Relaxed structures from a DFT study of the aqueous oxidation of the Si-Si bond of SiH(GeH3)(SiH3)-SiH3 (a cluster model of SiGe) by HO2⁻; 3 further explicit waters, multistep oxidation

They can include metastable forms and fragments. Learned potentials proposed many of the starting structures.

The reactants' complex (1 Ge, 17 H, 5 O and 3 Si atoms, charge -1, singlet), relaxed in B3LYP-D4 in a continuum of water:
26
pbc="F F F"
Si 1.064 1.053 2.423
Si -1.031 1.255 1.407
Ge -0.826 2.049 -0.842
Si -2.207 -0.766 1.495
O 0.493 -0.915 0.109
O 1.15 -2.072 0.719
O -0.654 -2.104 -1.899
O 1.244 -0.914 -3.579
O 2.395 0.178 -1.272
H 1.176 1.959 3.604
H 2.172 1.406 1.501
H 1.295 -0.325 2.936
H -1.812 2.301 2.14
H -1.914 3.107 -1.142
H 0.545 2.723 -1.075
H -0.979 0.921 -1.879
H -1.437 -1.83 2.187
H -3.475 -0.592 2.266
H -2.6 -1.242 0.145
H 1.076 -1.882 1.67
H -1.563 -1.777 -1.962
H -0.259 -1.626 -1.09
H 0.507 -1.36 -3.103
H 1.725 -0.462 -2.847
H 2.259 1.136 -1.221
H 1.654 -0.221 -0.693

The products' complex (1 Ge, 17 H, 5 O and 3 Si atoms, charge -1, singlet), relaxed in B3LYP-D4 in a continuum of water:
26
pbc="F F F"
Si -0.853 0.958 -2.652
Si 0.616 -0.708 -1.875
Ge 2.786 0.229 -1.462
Si -2.852 0.165 0.975
O -1.255 -0.05 1.101
O 0.024 -1.481 -0.538
O 0.33 2.102 1.222
O -0.022 -0.911 3.28
O 1.716 -2.303 1.558
H -1.028 2.041 -1.649
H -2.196 0.397 -2.963
H -0.301 1.562 -3.896
H 0.781 -1.731 -2.947
H 3.805 -0.854 -1.043
H 3.337 0.928 -2.726
H 2.759 1.286 -0.334
H -3.601 -0.421 2.129
H -3.226 1.611 0.919
H -3.407 -0.465 -0.261
H -0.518 -0.903 0.134
H -0.263 1.303 1.156
H 1.109 1.871 0.694
H 0.383 -0.131 3.687
H -0.529 -0.555 2.49
H 1.197 -1.843 2.256
H 1.207 -2.098 0.745

An intermediate (1 Ge, 17 H, 5 O and 3 Si atoms, charge -1, singlet), relaxed in B3LYP-D4 in a continuum of water:
26
pbc="F F F"
Si -2.813 0.346 -1.577
Si -1.812 -0.651 0.295
Ge -0.309 -2.316 -0.543
Si -1.14 1.094 1.754
O 1.503 2.022 1.355
O 0.624 0.945 0.909
O 3.645 -0.255 -0.956
O 2.457 -0.944 1.526
O 1.29 1.151 -1.697
H -3.558 -0.633 -2.417
H -3.774 1.412 -1.175
H -1.778 0.979 -2.439
H -2.898 -1.417 0.98
H -1.088 -3.393 -1.336
H 0.761 -1.737 -1.49
H 0.43 -3.054 0.599
H -1.111 2.526 1.302
H -2.591 1.177 2.305
H -0.502 0.813 3.076
H 3.321 -0.565 -0.082
H 0.947 1.053 -0.769
H 1.7 -0.33 1.333
H 2.073 -1.833 1.48
H 1.004 2.822 1.101
H 2.877 0.242 -1.313
H 0.744 0.547 -2.222

An intermediate (1 Ge, 17 H, 5 O and 3 Si atoms, charge -1, singlet), relaxed in B3LYP-D4 in a continuum of water:
26
pbc="F F F"
Si 1.544 -0.937 -1.406
Si 0.648 -0.407 0.687
Ge 1.836 -2.547 1.624
Si -1.394 -1.398 1.288
O 0.647 2.205 -0.212
O -0.275 1.142 0.176
O -0.143 2.613 -2.819
O -1.754 2.36 2.12
O -2.083 0.924 -1.858
H 1.053 -2.284 -1.813
H 1.207 -0.002 -2.519
H 3.032 -1.022 -1.353
H 1.484 0.359 1.656
H 1.604 -2.816 3.156
H 1.585 -3.978 1.025
H 3.406 -2.465 1.572
H -1.479 -2.728 0.623
H -2.643 -0.658 0.945
H -1.429 -1.641 2.758
H 0.434 2.104 -3.409
H 0.414 2.354 -1.166
H -0.929 2.033 -2.674
H -1.21 1.912 1.426
H -1.122 2.577 2.821
H -1.51 0.971 -1.051
H -2.923 1.33 -1.598
